Relaxed structures: Si0.03125Ge0.96875/Si0.9375Sn0.0625 on Si0.375Ge0.625(001)

Each layer is strained to the substrate's lattice, and an alloy is one quasirandom cell.

A superlattice of the two layers (Ge46Si48Sn2), relaxed in r2SCAN:
96
Lattice="7.8743 0 0 0 7.8743 0 0 0 33.4324" pbc="T T T"
Ge 3.941 3.941 0.649
Ge 0 3.953 0.673
Ge 3.945 7.873 0.662
Si 7.87 7.863 0.686
Ge 1.976 3.945 2.1
Ge 5.902 3.945 2.103
Ge 1.949 7.869 2.081
Ge 5.929 7.868 2.092
Ge 1.968 1.966 3.522
Ge 5.909 1.967 3.526
Ge 1.973 5.911 3.534
Ge 5.904 5.909 3.539
Ge 0.002 1.97 4.964
Ge 3.937 1.966 4.962
Ge 0.002 5.905 4.968
Ge 3.937 5.91 4.974
Ge 0.001 0.002 6.401
Ge 3.938 0.004 6.406
Ge 0.001 3.936 6.402
Ge 3.937 3.935 6.408
Ge 1.968 0.001 7.838
Ge 5.908 0.001 7.839
Ge 1.963 3.936 7.844
Ge 5.912 3.936 7.845
Ge 1.963 1.965 9.278
Ge 5.912 1.965 9.28
Ge 1.963 5.909 9.276
Ge 5.911 5.909 9.278
Ge 0.001 1.942 10.728
Ge 3.936 1.969 10.704
Ge 0.001 5.931 10.728
Ge 3.936 5.904 10.704
Si 0.002 0 12.133
Ge 3.934 0 12.136
Ge 0.001 3.936 12.141
Ge 3.935 3.936 12.143
Ge 1.938 0 13.548
Ge 5.935 0 13.536
Ge 1.966 3.936 13.58
Ge 5.907 3.936 13.575
Ge 1.961 1.959 15.004
Ge 5.911 1.955 14.992
Ge 1.96 5.914 15
Ge 5.913 5.918 14.988
Ge 3.942 1.954 16.432
Ge 7.867 1.961 16.448
Ge 3.943 5.918 16.423
Ge 7.867 5.911 16.444
Si 3.948 3.941 17.791
Si 7.861 3.938 17.815
Si 3.938 7.867 17.827
Si 7.871 7.871 17.839
Si 1.976 3.941 19.101
Si 5.896 3.941 19.159
Si 1.973 7.868 19.162
Si 5.898 7.868 19.17
Si 1.981 1.999 20.449
Si 5.89 1.97 20.497
Si 1.97 5.872 20.472
Si 5.9 5.902 20.518
Si 0.022 1.99 21.774
Si 3.912 1.988 21.835
Si 0.021 5.88 21.831
Si 3.912 5.882 21.842
Si 0.112 0.028 23.073
Si 3.816 -0.001 23.125
Si 0.004 3.902 23.179
Si 3.932 3.934 23.227
Si 1.939 0.025 24.541
Si 1.944 3.916 24.548
Sn 5.923 0.023 24.555
Si 5.93 3.906 24.555
Si 1.852 5.905 25.832
Si 1.963 1.977 25.942
Si 6.032 5.778 25.942
Si 5.905 2.088 26.052
Si 0.021 1.994 27.334
Si 3.912 2.002 27.346
Si 0.032 5.881 27.327
Sn 3.914 5.884 27.332
Si 0.004 0.005 28.653
Si 0.036 3.934 28.704
Si 3.938 0.122 28.756
Si 3.909 3.824 28.821
Si 1.949 0.026 30.044
Si 5.93 0.026 30.038
Si 1.942 3.915 30.115
Si 5.937 3.916 30.058
Si 1.935 1.952 31.436
Si 5.944 1.963 31.413
Si 1.964 5.925 31.387
Si 5.913 5.916 31.366
Si 3.944 1.962 32.709
Si 3.943 5.915 32.701
Si 7.871 5.941 32.729
Si 7.871 1.938 32.788
